Relaxed structures from a DFT study of pyridine adsorbed on α-cristobalite SiO2(101) with 4.9 single silanols per nm²

They can include metastable forms and reference structures, such as a clean host or a free molecule. Learned potentials proposed many of the starting structures, and made any amorphous part.

A slab (C5H21NO64Si32), relaxed in r2SCAN+rVV10 with the first 40 atoms held:
123
Lattice="12.8567 0 0 -2.0524 12.6918 0 0 0 29" pbc="T T F"
H 7.08 2.814 5
H 3.353 5.987 5
H -0.375 9.16 5
H 8.755 12.333 5
H 1.73 0.184 5.474
H 10.859 3.357 5.474
H 7.132 6.53 5.474
H 3.405 9.703 5.474
O 5.86 1.102 6.332
O 2.133 4.275 6.332
O 11.262 7.448 6.332
O 7.535 10.621 6.332
Si 6.589 2.542 6.355
Si 2.862 5.715 6.355
Si -0.866 8.888 6.355
Si 8.264 12.061 6.355
Si 2.254 0.294 6.843
O 9.267 0.518 6.773
Si 11.383 3.467 6.843
O 5.539 3.691 6.773
Si 7.656 6.64 6.843
O 1.812 6.864 6.773
Si 3.929 9.813 6.843
O 10.941 10.037 6.773
O 0 2.816 6.898
O 9.129 5.989 6.898
O 5.402 9.162 6.898
O 1.675 12.335 6.898
Si 5.232 0.017 7.345
O 2.383 1.84 7.29
Si 1.505 3.19 7.345
O 11.512 5.013 7.29
Si 10.634 6.363 7.345
O 7.785 8.186 7.29
Si 6.907 9.536 7.345
O 4.058 11.358 7.29
O 7.806 2.577 7.414
O 4.078 5.75 7.414
O 0.351 8.923 7.414
O 9.48 12.096 7.414
Si 9.106 1.721 7.847
O 10.409 2.674 7.864
Si 5.377 4.891 7.854
O 6.68 5.847 7.863
Si 1.649 8.065 7.857
O 2.953 9.019 7.864
Si 10.776 11.237 7.854
O -0.774 12.189 7.865
O 5.263 0.633 8.834
O 1.54 3.835 8.819
O 10.684 7.011 8.818
O 6.911 10.166 8.833
O 8.907 1.156 9.345
O 5.194 4.31 9.353
O 1.448 7.512 9.363
O 10.547 10.677 9.352
O 9.216 5.336 10.196
Si 10.001 6.753 10.247
Si 4.61 0.408 10.287
O 0.133 2.153 10.259
Si 0.889 3.584 10.266
O 5.459 8.527 10.283
Si 6.259 9.935 10.29
O 1.735 11.703 10.297
O 3.612 1.638 10.603
O -0.15 4.776 10.59
O 8.978 7.957 10.567
O 5.268 11.159 10.645
Si 9.424 1.371 10.862
Si 5.681 4.526 10.885
Si 1.916 7.7 10.904
Si 11.045 10.854 10.883
O 10.889 0.734 11.067
O 7.161 3.927 11.119
O 3.388 7.08 11.124
O -0.34 10.218 11.051
O 5.777 6.094 11.248
O 9.552 2.936 11.25
Si 8.706 4.307 11.346
O 2.021 9.258 11.325
O -1.677 12.409 11.305
O 5.767 0.407 11.417
Si 12.43 1.124 11.38
O 2.059 3.627 11.38
O 11.144 6.753 11.392
Si 4.929 7.463 11.392
O 7.435 9.928 11.402
Si 1.183 10.635 11.391
Si -0.391 5.888 11.744
Si 8.749 9.051 11.741
O 8.381 0.617 11.839
Si 3.373 2.754 11.754
O 0.87 6.894 11.844
O 10.014 10.056 11.848
Si 5.071 12.294 11.791
O 4.656 3.73 11.853
O -0.195 1.835 12.821
O 8.932 5.022 12.8
O 5.092 8.09 12.88
O 1.38 11.246 12.886
H 1.292 12.198 13.011
H 9.841 4.992 13.133
O -0.737 5.133 13.148
H 8.647 7.319 13.148
O 8.438 8.263 13.134
O 3.087 1.996 13.169
H -0.415 4.227 13.242
H 5.994 8.241 13.187
O 4.977 11.655 13.276
H 2.151 2.01 13.408
H 4.237 11.064 13.448
H 12.35 1.211 13.575
H 9.867 0.349 14.018
C 8.502 12.32 14.446
N 9.795 12.662 14.461
H 6.988 10.876 14.877
C 8.044 11.106 14.932
H -1.134 12.094 14.92
C 10.681 11.79 14.951
C 8.968 10.211 15.456
C 10.312 10.558 15.465
H 8.647 9.249 15.831
H 11.067 9.883 15.847

A slab (C5H21NO64Si32), relaxed in r2SCAN+rVV10 with the first 40 atoms held:
123
Lattice="12.8567 0 0 -2.0524 12.6918 0 0 0 29" pbc="T T F"
H 7.08 2.814 5
H 3.353 5.987 5
H -0.375 9.16 5
H 8.755 12.333 5
H 1.73 0.184 5.474
H 10.859 3.357 5.474
H 7.132 6.53 5.474
H 3.405 9.703 5.474
O 5.86 1.102 6.332
O 2.133 4.275 6.332
O 11.262 7.448 6.332
O 7.535 10.621 6.332
Si 6.589 2.542 6.355
Si 2.862 5.715 6.355
Si -0.866 8.888 6.355
Si 8.264 12.061 6.355
Si 2.254 0.294 6.843
O 9.267 0.518 6.773
Si 11.383 3.467 6.843
O 5.539 3.691 6.773
Si 7.656 6.64 6.843
O 1.812 6.864 6.773
Si 3.929 9.813 6.843
O 10.941 10.037 6.773
O 0 2.816 6.898
O 9.129 5.989 6.898
O 5.402 9.162 6.898
O 1.675 12.335 6.898
Si 5.232 0.017 7.345
O 2.383 1.84 7.29
Si 1.505 3.19 7.345
O 11.512 5.013 7.29
Si 10.634 6.363 7.345
O 7.785 8.186 7.29
Si 6.907 9.536 7.345
O 4.058 11.358 7.29
O 7.806 2.577 7.414
O 4.078 5.75 7.414
O 0.351 8.923 7.414
O 9.48 12.096 7.414
Si 9.104 1.72 7.854
O 10.409 2.671 7.865
Si 5.373 4.89 7.85
O 6.679 5.843 7.866
Si 1.653 8.066 7.853
O 2.954 9.024 7.862
Si 10.779 11.237 7.854
O -0.775 12.192 7.864
O 5.276 0.663 8.819
O 1.498 3.821 8.831
O 10.681 6.999 8.823
O 6.926 10.172 8.829
O 5.133 4.312 9.339
O 8.895 1.165 9.358
O 1.494 7.503 9.359
O 10.586 10.657 9.35
Si 4.582 0.406 10.243
O 9.248 5.312 10.226
O 1.739 11.686 10.194
O 0.074 2.183 10.313
Si 0.857 3.602 10.296
Si 10.017 6.736 10.265
O 5.517 8.477 10.257
Si 6.279 9.907 10.277
O 3.56 1.609 10.565
O -0.139 4.821 10.649
O 8.984 7.942 10.574
O 5.25 11.102 10.635
Si 9.374 1.365 10.893
Si 5.656 4.478 10.861
Si 1.967 7.729 10.894
Si 11.058 10.864 10.887
O 7.132 3.852 10.999
O 10.838 0.73 11.109
O -0.316 10.269 11.123
O 3.433 7.115 11.171
O 9.487 2.917 11.322
O 5.782 6.036 11.273
O 2.082 9.3 11.262
Si 1.225 10.663 11.348
O -1.698 12.428 11.265
O 5.73 0.406 11.385
Si 12.376 1.114 11.405
O 2.053 3.617 11.387
Si 8.649 4.307 11.351
O 11.159 6.769 11.406
Si 4.992 7.438 11.393
O 7.443 9.927 11.401
Si 3.343 2.712 11.734
Si 8.762 9.047 11.737
Si 5.007 12.252 11.748
O 8.32 0.567 11.838
O 4.638 3.68 11.84
Si -0.347 5.957 11.795
O 0.908 6.973 11.841
O 10.027 10.051 11.836
O 8.778 5.069 12.771
O 1.445 11.392 12.798
O 12.502 1.726 12.901
O 5.265 8.097 12.863
O 3.001 1.941 13.128
H 6.199 8.131 13.119
O 8.417 8.28 13.135
H 2.349 11.345 13.14
H 3.203 0.997 13.155
H 0.529 1.95 13.214
H 8.754 7.376 13.211
O 4.66 11.566 13.191
O -0.472 5.32 13.275
H 5.048 10.702 13.368
H 8.113 4.737 13.476
H 11.596 4.801 13.457
H 7.863 2.244 14.018
C 6.985 2.73 14.433
N 6.96 4.064 14.363
H 5.901 5.792 14.737
C 5.892 4.711 14.836
H 6.019 0.91 15.014
C 5.954 1.991 14.99
C 4.816 4.054 15.411
C 4.85 2.669 15.49
H 3.966 4.618 15.772
H 4.018 2.126 15.92

A slab (C5H21NO64Si32), relaxed in r2SCAN+rVV10 with the first 40 atoms held:
123
Lattice="12.8567 0 0 -2.0524 12.6918 0 0 0 29" pbc="T T F"
H 7.08 2.814 5
H 3.353 5.987 5
H -0.375 9.16 5
H 8.755 12.333 5
H 1.73 0.184 5.474
H 10.859 3.357 5.474
H 7.132 6.53 5.474
H 3.405 9.703 5.474
O 5.86 1.102 6.332
O 2.133 4.275 6.332
O 11.262 7.448 6.332
O 7.535 10.621 6.332
Si 6.589 2.542 6.355
Si 2.862 5.715 6.355
Si -0.866 8.888 6.355
Si 8.264 12.061 6.355
Si 2.254 0.294 6.843
O 9.267 0.518 6.773
Si 11.383 3.467 6.843
O 5.539 3.691 6.773
Si 7.656 6.64 6.843
O 1.812 6.864 6.773
Si 3.929 9.813 6.843
O 10.941 10.037 6.773
O 0 2.816 6.898
O 9.129 5.989 6.898
O 5.402 9.162 6.898
O 1.675 12.335 6.898
Si 5.232 0.017 7.345
O 2.383 1.84 7.29
Si 1.505 3.19 7.345
O 11.512 5.013 7.29
Si 10.634 6.363 7.345
O 7.785 8.186 7.29
Si 6.907 9.536 7.345
O 4.058 11.358 7.29
O 7.806 2.577 7.414
O 4.078 5.75 7.414
O 0.351 8.923 7.414
O 9.48 12.096 7.414
Si 9.103 1.718 7.85
O 10.408 2.672 7.865
Si 5.378 4.89 7.856
O 6.679 5.849 7.863
Si 1.649 8.064 7.855
O 2.953 9.019 7.865
Si 10.779 11.24 7.852
O -0.772 12.191 7.864
O 5.254 0.652 8.824
O 1.555 3.844 8.815
O 10.655 7.005 8.826
O 6.914 10.168 8.83
O 8.893 1.144 9.344
O 5.211 4.306 9.355
O 1.441 7.501 9.355
O 10.569 10.692 9.358
O 0.143 2.145 10.216
O 9.211 5.337 10.244
Si 4.605 0.425 10.277
Si 0.889 3.581 10.252
Si 9.996 6.753 10.272
O 5.475 8.528 10.293
Si 6.257 9.945 10.285
O 1.752 11.706 10.29
O 3.593 1.641 10.601
O -0.154 4.773 10.568
O 8.988 7.961 10.632
O 5.251 11.161 10.62
Si 9.416 1.341 10.863
Si 5.685 4.525 10.891
Si 1.924 7.686 10.892
Si 11.067 10.89 10.887
O 10.892 0.716 11.036
O 3.396 7.066 11.097
O -0.323 10.254 11.082
O 9.543 2.907 11.246
O 7.159 3.921 11.159
O 5.785 6.093 11.248
O 2.031 9.246 11.3
O -1.661 12.443 11.318
O 5.778 0.451 11.386
Si 12.42 1.147 11.357
O 2.042 3.622 11.385
Si 8.71 4.284 11.377
O 11.157 6.75 11.4
Si 4.932 7.458 11.39
O 7.439 9.963 11.392
Si 1.217 10.634 11.388
Si -0.379 5.875 11.733
O 8.39 0.571 11.848
Si 3.363 2.757 11.755
O 4.644 3.736 11.848
O 0.884 6.878 11.838
Si 8.755 9.103 11.758
O 10.024 10.104 11.847
Si 5.048 12.289 11.774
O -0.253 1.91 12.775
O 8.97 4.945 12.849
O 5.058 8.076 12.884
O 1.489 11.225 12.881
H 9.903 4.988 13.107
O -0.719 5.094 13.127
H 1.297 12.154 13.051
O 3.098 2.002 13.175
H -0.404 4.18 13.175
H 5.941 8.302 13.196
O 8.433 8.417 13.202
O 4.851 11.619 13.235
H 8.738 7.514 13.339
H 2.171 2.009 13.442
H 4.016 11.154 13.366
H 11.921 1.606 13.494
H 9.534 11.838 14.015
N 10.784 1.01 14.381
C 8.692 12.367 14.451
H 9.822 2.789 14.774
C 9.761 1.711 14.874
H 7.641 10.6 15.045
C 7.637 11.682 15.028
C 8.666 1.107 15.472
C 6.58 12.415 15.55
H 7.853 1.713 15.849
H 5.73 11.911 15.991

A slab (C5H21NO64Si32), relaxed in r2SCAN+rVV10 with the first 40 atoms held:
123
Lattice="12.8567 0 0 -2.0524 12.6918 0 0 0 29" pbc="T T F"
H 7.08 2.814 5
H 3.353 5.987 5
H -0.375 9.16 5
H 8.755 12.333 5
H 1.73 0.184 5.474
H 10.859 3.357 5.474
H 7.132 6.53 5.474
H 3.405 9.703 5.474
O 5.86 1.102 6.332
O 2.133 4.275 6.332
O 11.262 7.448 6.332
O 7.535 10.621 6.332
Si 6.589 2.542 6.355
Si 2.862 5.715 6.355
Si -0.866 8.888 6.355
Si 8.264 12.061 6.355
Si 2.254 0.294 6.843
O 9.267 0.518 6.773
Si 11.383 3.467 6.843
O 5.539 3.691 6.773
Si 7.656 6.64 6.843
O 1.812 6.864 6.773
Si 3.929 9.813 6.843
O 10.941 10.037 6.773
O 0 2.816 6.898
O 9.129 5.989 6.898
O 5.402 9.162 6.898
O 1.675 12.335 6.898
Si 5.232 0.017 7.345
O 2.383 1.84 7.29
Si 1.505 3.19 7.345
O 11.512 5.013 7.29
Si 10.634 6.363 7.345
O 7.785 8.186 7.29
Si 6.907 9.536 7.345
O 4.058 11.358 7.29
O 7.806 2.577 7.414
O 4.078 5.75 7.414
O 0.351 8.923 7.414
O 9.48 12.096 7.414
Si 1.65 8.066 7.849
Si 9.104 1.718 7.855
O 10.407 2.674 7.864
Si 5.374 4.89 7.853
O 6.68 5.842 7.866
O 2.954 9.019 7.865
Si 10.781 11.24 7.853
O -0.773 12.194 7.863
O 5.282 0.665 8.818
O 1.54 3.832 8.823
O 10.637 6.969 8.845
O 6.938 10.178 8.82
O 5.143 4.315 9.345
O 1.437 7.504 9.348
O 8.911 1.15 9.357
O 10.603 10.68 9.359
Si 4.603 0.402 10.248
O 0.04 2.181 10.205
O 1.782 11.668 10.204
Si 0.853 3.582 10.254
O 9.169 5.368 10.339
Si 9.993 6.764 10.312
O 5.511 8.508 10.258
Si 6.284 9.93 10.268
O 3.565 1.597 10.565
O -0.145 4.802 10.59
O 9.021 8.007 10.648
O 5.251 11.132 10.587
Si 9.372 1.362 10.896
Si 5.621 4.502 10.881
Si 1.946 7.702 10.871
Si 11.087 10.908 10.889
O 10.849 0.759 11.141
O 7.085 3.856 11.077
O 3.414 7.07 11.064
O -0.295 10.302 11.133
O 9.473 2.926 11.283
O 5.754 6.059 11.28
O 2.071 9.263 11.274
O -1.661 12.478 11.258
O 5.745 0.42 11.393
Si 12.393 1.151 11.358
O 1.999 3.558 11.396
Si 8.603 4.285 11.408
O 11.164 6.738 11.432
Si 4.956 7.466 11.371
O 7.448 9.975 11.384
Si 1.256 10.652 11.359
Si 3.323 2.693 11.732
Si 5.016 12.244 11.742
O 8.33 0.558 11.841
O 4.577 3.709 11.839
Si -0.346 5.902 11.765
O 0.902 6.931 11.839
Si 8.781 9.142 11.788
O 10.051 10.138 11.855
O -0.24 1.869 12.811
O 5.191 8.164 12.816
O 1.495 11.374 12.808
O 8.65 4.887 12.915
H 0.669 1.839 13.141
O 2.994 1.903 13.123
H 2.407 11.34 13.134
O 4.666 11.496 13.148
H 3.249 0.971 13.154
H -0.534 4.191 13.18
O -0.524 5.156 13.198
H 9.441 5.351 13.203
O 8.568 8.485 13.252
H 5.02 10.606 13.266
H 7.656 8.234 13.438
H 4.914 7.517 13.559
H 2.452 6.696 14.211
N 4.451 6.236 14.426
H 6.397 5.585 14.638
C 3.154 5.941 14.55
C 5.355 5.324 14.796
H 1.646 4.543 15.14
C 2.709 4.736 15.069
C 4.999 4.097 15.332
C 3.651 3.8 15.474
H 5.766 3.387 15.612
H 3.338 2.845 15.875

A slab (C5H21NO64Si32), relaxed in r2SCAN+rVV10 with the first 40 atoms held:
123
Lattice="12.8567 0 0 -2.0524 12.6918 0 0 0 29" pbc="T T F"
H 7.08 2.814 5
H 3.353 5.987 5
H -0.375 9.16 5
H 8.755 12.333 5
H 1.73 0.184 5.474
H 10.859 3.357 5.474
H 7.132 6.53 5.474
H 3.405 9.703 5.474
O 5.86 1.102 6.332
O 2.133 4.275 6.332
O 11.262 7.448 6.332
O 7.535 10.621 6.332
Si 6.589 2.542 6.355
Si 2.862 5.715 6.355
Si -0.866 8.888 6.355
Si 8.264 12.061 6.355
Si 2.254 0.294 6.843
O 9.267 0.518 6.773
Si 11.383 3.467 6.843
O 5.539 3.691 6.773
Si 7.656 6.64 6.843
O 1.812 6.864 6.773
Si 3.929 9.813 6.843
O 10.941 10.037 6.773
O 0 2.816 6.898
O 9.129 5.989 6.898
O 5.402 9.162 6.898
O 1.675 12.335 6.898
Si 5.232 0.017 7.345
O 2.383 1.84 7.29
Si 1.505 3.19 7.345
O 11.512 5.013 7.29
Si 10.634 6.363 7.345
O 7.785 8.186 7.29
Si 6.907 9.536 7.345
O 4.058 11.358 7.29
O 7.806 2.577 7.414
O 4.078 5.75 7.414
O 0.351 8.923 7.414
O 9.48 12.096 7.414
Si 9.104 1.718 7.856
O 10.408 2.672 7.864
Si 5.377 4.895 7.854
O 6.683 5.845 7.864
Si 1.646 8.064 7.851
O 2.953 9.015 7.865
Si 10.781 11.239 7.852
O -0.774 12.195 7.863
O 5.263 0.65 8.827
O 1.538 3.824 8.827
O 10.654 6.998 8.826
O 6.948 10.154 8.833
O 1.399 7.497 9.342
O 8.903 1.159 9.361
O 5.179 4.349 9.364
O 10.598 10.677 9.354
O 0.056 2.152 10.211
O 9.205 5.324 10.245
O 5.46 8.5 10.236
O 1.772 11.644 10.224
Si 4.599 0.374 10.266
Si 0.853 3.562 10.258
Si 9.986 6.747 10.268
Si 6.279 9.896 10.276
O 3.568 1.572 10.604
O -0.163 4.767 10.596
O 8.969 7.951 10.607
O 5.27 11.121 10.584
Si 9.365 1.352 10.902
Si 5.634 4.55 10.905
Si 1.909 7.669 10.869
Si 11.065 10.886 10.892
O 3.379 7.034 11.017
O 10.844 0.753 11.135
O 7.108 3.942 11.147
O -0.319 10.28 11.141
O 9.467 2.914 11.306
O 5.73 6.1 11.348
O 2.037 9.227 11.283
O -1.68 12.452 11.282
O 5.751 0.39 11.401
Si 12.389 1.133 11.365
O 2.002 3.547 11.399
Si 8.655 4.307 11.387
O 11.152 6.757 11.389
Si 4.892 7.492 11.378
O 7.427 9.898 11.414
Si 1.235 10.623 11.373
Si 3.337 2.7 11.742
Si -0.394 5.885 11.748
O 8.326 0.547 11.848
O 4.586 3.724 11.828
O 0.883 6.874 11.839
Si 8.773 9.067 11.773
O 10.008 10.11 11.828
Si 5.024 12.214 11.751
O -0.253 1.855 12.816
O 8.852 5.018 12.845
O 5.018 8.254 12.793
O 1.474 11.334 12.825
O 4.696 11.448 13.149
H 3.309 1.051 13.25
H 0.641 1.794 13.178
O 3.05 1.978 13.177
H -0.465 4.22 13.238
O -0.735 5.142 13.158
H 9.762 5.058 13.171
H 8.487 7.394 13.203
O 8.647 8.344 13.217
H 4.971 10.521 13.207
H 2.378 11.277 13.163
H 5.329 7.71 13.592
H 4.329 5.42 13.909
C 5.224 5.414 14.523
N 5.838 6.589 14.68
H 5.161 3.309 14.908
C 5.691 4.236 15.085
C 6.946 6.633 15.425
H 7.422 7.603 15.516
C 6.845 4.286 15.854
C 7.48 5.508 16.034
H 7.247 3.386 16.302
H 8.384 5.59 16.623
